Relaxed surfaces of Sr2Sm8S9F10 (I4/mmm)

Miller indices refer to the conventional cell with roughly a = 3.9 Å, c = 67.0 Å. A slab's termination, or an adsorbate's site, needn't be the most stable one. Unless it was free, the lattice is the bulk crystal's, which may come from another functional.

A (001) slab (10 F, 9 S, 8 Sm and 2 Sr atoms), relaxed in r2SCAN with the first 19 atoms held:
29
Lattice="3.8779 0 0 0 3.8779 0 0 0 47.3678" pbc="T T F"
S 1.939 1.939 13.371
Sr 0 0 15.101
F 1.939 0 16.573
F 0 1.939 16.573
Sm 1.939 1.939 18.151
S 0 0 19.013
S 1.939 1.939 21.037
Sm 0 0 21.898
F 1.939 0 23.462
F 0 1.939 23.462
Sm 1.939 1.939 25.026
S 0 0 25.886
S 1.939 1.939 27.913
Sm 0 0 28.774
F 1.939 0 30.338
F 0 1.939 30.338
Sm 1.939 1.939 31.901
S 0 0 32.762
S 1.939 1.939 34.789
S 0 0 7.65
Sm 1.939 1.939 8.6
F 1.939 0 10.176
F 0 1.939 10.176
Sr 0 0 11.642
Sm 0 0 35.65
F 1.939 0 37.207
F 0 1.939 37.207
Sm 1.939 1.939 38.767
S 0 0 39.717

A (101) slab (30 F, 27 S, 24 Sm and 6 Sr atoms), relaxed in r2SCAN with the first 31 atoms held:
87
Lattice="3.8779 0 0 -1.939 33.9878 0 0 0 26.8775" pbc="T T F"
Sr 0 31.929 11.404
Sr 1.939 1.395 11.602
F 0 2.865 11.686
S 1.939 5.3 11.825
Sm 1.939 8.181 11.989
F 0 9.742 12.079
S 1.939 12.163 12.217
Sm 1.939 15.046 12.382
F 0 16.607 12.471
S 1.939 19.027 12.609
Sm 1.939 21.91 12.774
F 0 23.471 12.863
S 1.939 25.892 13.001
Sm 1.939 28.773 13.166
F 0 30.349 13.256
S 1.939 33.545 13.439
F 1.939 2.754 13.621
Sm 0 4.33 13.711
S 0 7.211 13.876
F 1.939 9.632 14.014
Sm 0 11.193 14.104
S 0 14.076 14.268
F 1.939 16.496 14.407
Sm 0 18.057 14.496
S 0 20.94 14.661
F 1.939 23.361 14.799
Sm 0 24.922 14.888
S 0 27.803 15.053
F 1.939 30.238 15.192
Sr 0 31.708 15.276
Sr 1.939 1.174 15.473
F 0 1.333 6.727
F 0 8.607 7.175
F 0 15.428 7.542
Sr 1.939 0.998 7.878
S 1.939 5.329 7.915
F 0 22.276 7.925
Sm 1.939 7.957 8.139
S 1.939 12.157 8.289
F 0 29.248 8.393
Sm 1.939 14.795 8.517
S 1.939 19.009 8.679
Sm 1.939 21.646 8.903
S 1.939 25.86 9.07
Sm 1.939 28.49 9.331
F 1.939 2.858 9.585
Sm 0 4.558 9.787
S 1.939 33.699 9.834
F 1.939 9.761 10.048
S 0 7.402 10.076
Sm 0 11.426 10.188
F 1.939 16.616 10.439
S 0 14.264 10.456
Sm 0 18.287 10.584
S 0 21.127 10.843
F 1.939 23.477 10.84
Sm 0 25.135 10.985
F 1.939 30.342 11.073
S 0 27.967 11.249
S 1.939 5.136 15.628
F 0 2.761 15.804
Sm 1.939 7.968 15.892
F 0 9.626 16.038
S 1.939 11.975 16.035
Sm 1.939 14.816 16.294
F 0 16.487 16.438
S 1.939 18.839 16.422
Sm 1.939 21.677 16.689
F 0 23.342 16.83
S 1.939 25.7 16.801
S 1.939 33.392 17.044
Sm 1.939 28.545 17.091
F 0 30.245 17.293
Sm 0 4.613 17.546
S 0 7.243 17.807
Sm 0 11.457 17.974
S 0 14.094 18.199
Sm 0 18.308 18.36
F 1.939 3.855 18.484
S 0 20.946 18.588
Sm 0 25.146 18.739
F 1.939 10.827 18.953
S 0 27.773 18.962
Sr 0 32.105 18.999
F 1.939 17.675 19.335
F 1.939 24.496 19.702
F 1.939 31.77 20.15

A (118) slab (40 F, 36 S, 32 Sm and 8 Sr atoms), relaxed in r2SCAN with the first 46 atoms held:
116
Lattice="5.4842 0 0 2.7421 35.6611 0 0 0 26.4423" pbc="T T F"
F 4.113 27.976 11.191
F 6.855 27.976 11.191
Sm 2.742 15.101 11.352
Sr 2.742 33.09 11.403
S 5.484 15.92 11.617
F 4.113 20.578 11.681
F 6.855 20.578 11.681
S 5.484 25.233 11.745
Sm 5.484 7.716 11.847
Sm 2.742 26.053 12.01
S 2.742 8.535 12.111
F 1.371 13.192 12.176
F 4.113 13.192 12.176
S 2.742 17.849 12.24
Sm 2.742 0.331 12.341
Sm 5.484 18.668 12.505
S 5.484 1.151 12.606
F 1.371 5.806 12.67
F 4.113 5.806 12.67
S 5.484 10.463 12.735
Sr 5.484 28.955 12.948
Sm 2.742 11.282 12.999
S 2.742 3.077 13.229
F 4.113 34.069 13.161
F 6.855 34.069 13.161
Sm 5.484 3.897 13.494
Sm 2.742 21.644 13.467
S 2.742 30.601 13.48
S 5.484 22.463 13.732
F 4.113 27.132 13.8
F 6.855 27.132 13.8
Sm 5.484 14.258 13.961
Sr 5.484 32.247 14.012
S 2.742 15.077 14.226
F 4.113 19.734 14.291
F 6.855 19.734 14.291
S 2.742 24.389 14.354
Sm 2.742 6.872 14.456
Sm 5.484 25.209 14.619
S 5.484 7.691 14.72
F 1.371 12.348 14.785
F 4.113 12.348 14.785
S 5.484 17.006 14.85
Sm 2.742 35.149 14.951
Sm 2.742 17.825 15.114
S 2.742 0.307 15.216
Sr 5.484 30.638 7.94
S 2.742 32.476 8.181
S 5.484 24.14 8.315
Sm 2.742 23.435 8.57
F 4.23 28.831 8.592
F 6.739 28.831 8.592
S 2.742 16.774 8.812
Sr 5.484 34.02 8.884
Sm 5.484 16.035 9.006
F 3.996 21.469 9.135
F 6.973 21.469 9.135
S 2.742 26.103 9.14
S 5.484 9.385 9.302
Sm 5.484 26.869 9.442
S 2.742 1.891 9.532
Sm 2.742 8.685 9.5
F 1.263 14.095 9.625
F 4.222 14.095 9.625
S 5.484 18.713 9.644
Sm 2.742 19.521 9.906
Sm 5.484 1.43 10.005
F 1.483 6.703 10.118
F 4.002 6.703 10.118
S 2.742 11.338 10.13
Sr 2.742 29.708 10.294
Sm 5.484 12.16 10.401
F 4.09 35.002 10.508
F 6.879 35.002 10.508
S 5.484 4.005 10.58
S 5.484 31.609 10.697
Sm 5.484 22.416 10.793
Sm 2.742 4.846 10.914
S 2.742 23.34 11.209
F 1.364 4.977 15.233
F 4.121 4.977 15.233
S 2.742 9.592 15.243
Sr 2.742 28.046 15.623
S 5.484 2.245 15.708
Sm 5.484 10.523 15.702
F 4.104 33.277 15.736
F 6.864 33.277 15.736
S 5.484 29.759 15.887
Sm 5.484 20.784 16.084
Sm 2.742 3.105 16.209
S 2.742 21.563 16.299
F 4.075 26.085 16.386
F 6.893 26.085 16.386
Sm 2.742 13.42 16.572
S 5.484 14.208 16.808
F 4.218 18.801 16.847
F 6.75 18.801 16.847
Sm 5.484 6.01 17.034
Sm 2.742 24.222 16.979
Sr 2.742 31.625 16.969
S 5.484 23.424 17.204
S 2.742 6.829 17.285
F 1.492 11.452 17.333
F 3.992 11.452 17.333
Sm 5.484 16.899 17.469
S 2.742 16.13 17.646
Sm 5.484 34.243 17.616
S 2.742 35.221 17.732
F 1.249 4.119 17.788
F 4.235 4.119 17.788
Sm 2.742 9.481 17.9
S 5.484 8.785 18.123
Sm 5.484 2.118 18.405
F 4.219 32.622 18.411
F 6.749 32.622 18.411
S 2.742 1.501 18.641

A (114) slab (40 F, 36 S, 32 Sm and 8 Sr atoms), relaxed in r2SCAN with the first 42 atoms held:
116
Lattice="5.4842 0 0 2.7421 34.3727 0 0 0 26.3729" pbc="T T F"
S 2.742 25.93 11.158
F 1.371 2.504 11.539
F 4.113 2.504 11.539
Sm 2.742 11.067 11.534
S 5.484 27.929 11.481
Sm 2.742 28.779 11.619
S 5.484 11.917 11.671
S 2.742 13.918 11.995
Sm 5.484 14.768 12.132
F 4.113 23.318 12.125
F 6.855 23.318 12.125
Sr 5.484 31.79 12.105
S 2.742 33.498 12.381
F 1.371 9.305 12.638
F 4.113 9.305 12.638
Sm 2.742 17.855 12.631
Sr 2.742 0.833 12.657
S 5.484 18.704 12.768
Sm 5.484 3.844 13.144
S 2.742 20.706 13.092
Sm 5.484 21.555 13.229
F 4.113 30.118 13.224
F 6.855 30.118 13.224
S 2.742 4.694 13.281
S 5.484 6.693 13.604
Sm 2.742 7.543 13.742
F 1.371 16.093 13.735
F 4.113 16.093 13.735
Sm 2.742 24.642 13.728
S 5.484 25.492 13.865
F 1.371 2.067 14.246
F 4.113 2.067 14.246
Sm 5.484 10.63 14.241
S 2.742 27.491 14.188
Sm 5.484 28.342 14.326
S 2.742 11.479 14.378
S 5.484 13.481 14.702
Sm 2.742 14.33 14.839
F 4.113 22.88 14.832
F 6.855 22.88 14.832
Sr 2.742 31.353 14.812
S 5.484 33.06 15.088
S 2.745 5.7 7.687
Sm 5.487 5.023 8.02
F 6.162 30.883 7.993
S 5.486 7.924 8.064
S 5.512 26.244 8.229
S 2.743 11.545 8.279
Sm 2.743 8.428 8.522
F 4.153 17.004 8.492
F 6.817 17.004 8.492
Sm 2.761 25.614 8.55
S 2.787 28.428 8.672
F 1.308 3.18 8.796
F 4.188 3.181 8.798
Sm 5.485 11.556 8.961
Sm 5.512 29.017 8.984
S 5.485 14.232 9.249
Sr 7.925 32.028 9.24
Sm 2.742 15.568 9.38
F 4.003 23.796 9.417
F 6.992 23.79 9.42
S 5.543 33.931 9.751
Sr 5.492 1.348 9.893
Sm 5.485 18.305 9.881
F 1.346 9.726 10.089
F 4.139 9.727 10.089
S 2.743 19.172 10.119
Sm 2.746 4.211 10.386
S 5.486 21.157 10.37
F 4.086 30.535 10.406
Sm 2.745 21.936 10.538
S 5.487 5.229 10.632
F 6.853 30.438 10.581
S 2.743 7.101 10.884
Sm 5.492 24.909 10.897
Sm 5.485 7.998 11.111
F 1.361 16.515 11.083
F 4.123 16.515 11.083
F 1.353 8.891 15.291
F 4.133 8.892 15.291
Sm 5.485 17.405 15.267
Sr 5.507 0.51 15.472
S 2.743 18.322 15.483
S 5.486 20.19 15.737
Sm 2.753 3.385 15.837
F 4.08 29.561 15.862
S 5.492 4.251 16.008
Sm 2.744 21.23 16.013
F 6.793 29.596 16.028
S 2.746 6.236 16.233
F 1.346 15.693 16.284
F 4.139 15.693 16.284
Sm 5.491 24.179 16.433
Sm 5.487 7.044 16.483
S 2.752 24.94 16.601
Sm 2.723 27.692 16.896
F 1.537 1.615 16.96
F 4.011 1.622 16.963
Sm 2.744 9.743 17.001
S 5.485 11.175 17.148
S 5.497 27.051 17.115
Sm 5.485 13.824 17.426
F 4.251 22.319 17.521
F 6.724 22.32 17.521
Sr 5.152 30.41 17.742
Sm 2.743 16.979 17.843
S 2.852 32.586 17.755
Sr 5.532 34.177 17.769
F 1.316 8.365 17.906
F 4.173 8.366 17.906
S 2.743 13.952 18.152
S 5.485 17.546 18.294
Sm 5.486 20.432 18.346
F 3.282 29.125 18.502
S 2.744 19.796 18.651

A (116) slab (40 F, 36 S, 32 Sm and 8 Sr atoms), relaxed in r2SCAN with the first 42 atoms held:
116
Lattice="5.4842 0 0 0 34.9154 0 0 0 26.1197" pbc="T T F"
S 2.742 1.606 11.146
S 0 24.91 11.153
F 1.371 20.263 11.437
F 4.113 20.263 11.437
Sm 2.742 25.748 11.356
Sm 2.742 14.778 11.518
S 0 3.574 11.623
S 0 15.614 11.72
Sm 2.742 4.411 11.826
F 1.371 33.828 11.904
F 4.113 33.828 11.904
Sr 0 28.712 12.074
S 2.742 17.584 12.198
Sm 0 18.421 12.401
F 1.371 12.935 12.482
F 4.113 12.935 12.482
S 2.742 30.393 12.482
Sm 0 7.45 12.563
S 2.742 8.286 12.765
Sr 0 32.074 12.889
Sm 2.742 21.46 13.138
F 1.371 26.958 13.06
F 4.113 26.958 13.06
S 0 10.256 13.243
S 0 22.297 13.341
Sm 2.742 11.093 13.446
F 1.371 5.607 13.527
F 4.113 5.607 13.527
Sm 2.742 0.123 13.608
S 0 0.96 13.811
S 2.742 24.264 13.818
Sm 0 25.101 14.02
F 1.371 19.617 14.102
F 4.113 19.617 14.102
Sm 0 14.132 14.183
S 2.742 2.928 14.288
S 2.742 14.968 14.385
Sm 0 3.765 14.491
F 1.371 33.181 14.569
F 4.113 33.181 14.569
Sr 2.742 28.066 14.739
S 0 16.938 14.863
S 0 13.19 7.305
S 0.032 23.468 7.82
F 0.727 28.121 7.897
Sm 2.765 22.85 8.102
S 0.001 2.319 8.226
Sm 2.743 13.011 8.165
F 1.351 6.834 8.343
F 4.134 6.834 8.343
S 2.794 25.61 8.393
Sm 2.744 1.617 8.495
S 2.743 15.963 8.657
F 3.998 20.945 8.85
Sm 0.037 26.215 8.751
F 1.518 20.939 8.852
S 2.743 4.24 9.043
Sm 0.001 15.473 9.018
Sm 0 5.151 9.116
F 1.416 34.635 9.195
F 4.075 34.635 9.194
Sr 2.45 29.221 9.276
S 0.003 18.238 9.479
Sm 2.742 7.878 9.75
Sm 2.747 19.067 9.765
S 0.035 30.971 9.918
S 2.742 10.938 9.98
F 1.365 13.621 9.961
F 4.12 13.621 9.961
S 0 8.941 10.18
Sr 2.748 32.847 10.166
F 4.092 27.578 10.274
Sm 0.01 22.016 10.406
F 1.377 27.478 10.444
S 2.746 22.991 10.745
Sm 0.002 0.751 10.798
Sm 0 11.584 10.79
F 1.36 6.25 10.937
F 4.125 6.25 10.937
F 1.378 12.313 15.076
F 4.107 12.313 15.076
S 0.04 29.715 15.063
Sm 2.743 6.936 15.222
Sm 2.743 17.821 15.223
Sr 2.775 31.461 15.589
F 4.076 26.199 15.651
S 2.742 9.623 15.82
Sm 0.003 20.734 15.808
F 1.304 26.224 15.81
F 1.385 4.956 16.024
F 4.103 4.955 16.025
S 0 7.633 15.975
S 2.747 21.557 15.998
Sm 0 10.636 16.247
Sm 0.018 34.282 16.23
S 2.753 0.324 16.546
Sm 2.706 24.237 16.524
S 0 23.626 16.728
F 1.252 18.928 16.753
F 4.236 18.927 16.754
Sm 2.742 13.375 16.881
Sm 2.745 3.078 16.989
S 0 14.344 16.987
F 1.279 32.496 17.17
F 4.297 32.483 17.164
S 0.004 2.685 17.41
Sm 0.001 16.966 17.513
Sr 5.159 26.75 17.623
F 1.383 11.726 17.656
F 4.102 11.726 17.656
S 2.743 16.332 17.747
S 2.89 29.075 17.735
Sm 0.002 5.55 17.833
Sr 0.071 30.574 17.827
F 3.205 25.547 18.262
S 2.744 5.444 18.665

A (001) slab (10 F, 9 S, 8 Sm and 2 Sr atoms), relaxed in r2SCAN with the first 19 atoms held:
29
Lattice="3.8779 0 0 0 3.8779 0 0 0 47.3652" pbc="T T F"
S 1.939 1.939 12.578
S 0 0 14.606
Sm 1.939 1.939 15.466
F 1.939 0 17.03
F 0 1.939 17.03
Sm 0 0 18.593
S 1.939 1.939 19.454
S 0 0 21.479
Sm 1.939 1.939 22.341
F 1.939 0 23.919
F 0 1.939 23.919
Sr 0 0 25.391
S 1.939 1.939 27.12
Sr 0 0 28.85
F 1.939 0 30.322
F 0 1.939 30.322
Sm 1.939 1.939 31.9
S 0 0 32.762
S 1.939 1.939 34.786
S 0 0 7.652
Sm 1.939 1.939 8.601
F 1.939 0 10.161
F 0 1.939 10.161
Sm 0 0 11.717
Sm 0 0 35.648
F 1.939 0 37.205
F 0 1.939 37.205
Sm 1.939 1.939 38.764
S 0 0 39.713

A (114) slab (40 F, 36 S, 32 Sm and 8 Sr atoms), relaxed in r2SCAN with the first 40 atoms held:
116
Lattice="5.4842 0 0 2.7421 34.3727 0 0 0 26.302" pbc="T T F"
S 5.484 13.481 11.411
Sm 2.742 14.33 11.548
F 4.113 22.88 11.541
F 6.855 22.88 11.541
Sr 2.742 31.353 11.522
S 5.484 33.06 11.798
Sm 5.484 17.417 12.047
Sr 5.484 0.395 12.073
F 1.371 8.868 12.054
F 4.113 8.868 12.054
S 2.742 18.267 12.184
S 5.484 20.268 12.508
Sm 2.742 3.406 12.56
Sm 2.742 21.118 12.645
F 4.113 29.681 12.64
F 6.855 29.681 12.64
S 5.484 4.256 12.698
S 2.742 6.255 13.021
Sm 5.484 24.205 13.144
Sm 5.484 7.105 13.158
F 1.371 15.655 13.151
F 4.113 15.655 13.151
S 2.742 25.055 13.281
S 5.484 27.054 13.604
F 1.371 1.629 13.662
F 4.113 1.629 13.662
Sm 2.742 10.192 13.657
Sm 2.742 27.904 13.742
S 5.484 11.042 13.794
S 2.742 13.043 14.118
F 4.113 22.443 14.248
F 6.855 22.443 14.248
Sr 5.484 30.915 14.229
Sm 5.484 13.893 14.255
S 2.742 32.623 14.504
F 1.371 8.43 14.761
F 4.113 8.43 14.761
Sm 2.742 16.98 14.754
Sr 5.484 34.33 14.78
S 5.484 17.829 14.891
S 2.752 25.824 7.703
F 4.116 16.473 8.011
Sm 5.496 25.188 8.028
S 5.49 28.078 7.99
F 1.224 2.847 8.236
F 4.256 2.846 8.237
S 5.383 11.895 8.195
Sm 2.674 11.22 8.533
Sm 2.747 28.456 8.535
S 2.583 13.974 8.7
Sm 5.307 14.699 8.92
F 4.261 23.383 8.864
F 6.747 23.37 8.868
Sr 2.739 1.427 9.061
Sr 5.486 31.956 9.108
S 2.744 33.21 9.105
F 1.441 9.41 9.364
F 3.941 9.391 9.379
Sm 2.904 17.902 9.435
S 5.622 18.714 9.398
Sm 5.482 3.912 9.78
S 2.816 20.717 9.77
F 4.116 30.041 9.886
F 6.858 30.041 9.887
Sm 5.524 21.484 9.961
S 2.739 4.754 10.096
S 5.477 6.754 10.308
F 1.356 16.12 10.395
Sm 2.756 24.463 10.388
Sm 2.73 7.505 10.47
F 4.111 16.085 10.554
S 5.494 25.57 10.615
Sm 5.45 10.487 10.852
S 2.748 27.391 10.908
F 1.369 2.075 10.969
F 4.112 2.075 10.969
Sm 5.487 28.366 11.116
S 2.724 11.531 11.173
S 2.761 19.779 15.129
Sm 5.481 2.944 15.186
F 4.115 29.235 15.333
F 6.857 29.235 15.333
S 2.737 3.919 15.394
Sm 5.519 20.823 15.45
S 5.474 5.74 15.687
F 1.374 15.225 15.748
Sm 2.754 23.805 15.832
Sm 2.728 6.848 15.914
F 4.128 15.19 15.907
S 5.491 24.556 15.994
S 2.746 26.557 16.206
Sm 5.445 9.827 16.341
F 1.369 1.269 16.416
F 4.11 1.269 16.415
S 2.668 10.593 16.532
Sm 5.487 27.398 16.522
S 5.346 12.596 16.904
Sm 2.581 13.408 16.867
F 4.043 21.9 16.938
F 7.028 21.919 16.923
Sr 2.745 29.884 17.241
S 5.482 32.473 17.197
Sr 2.74 33.727 17.194
F 1.223 7.927 17.438
F 4.221 7.94 17.434
Sm 5.662 16.611 17.382
S 2.902 17.336 17.602
Sm 2.737 2.855 17.767
Sm 2.81 20.09 17.769
S 5.586 19.415 18.107
F 4.261 28.463 18.066
F 6.713 28.465 18.065
S 5.478 3.233 18.312
Sm 5.472 6.123 18.274
F 1.368 14.837 18.291
S 2.732 5.486 18.599
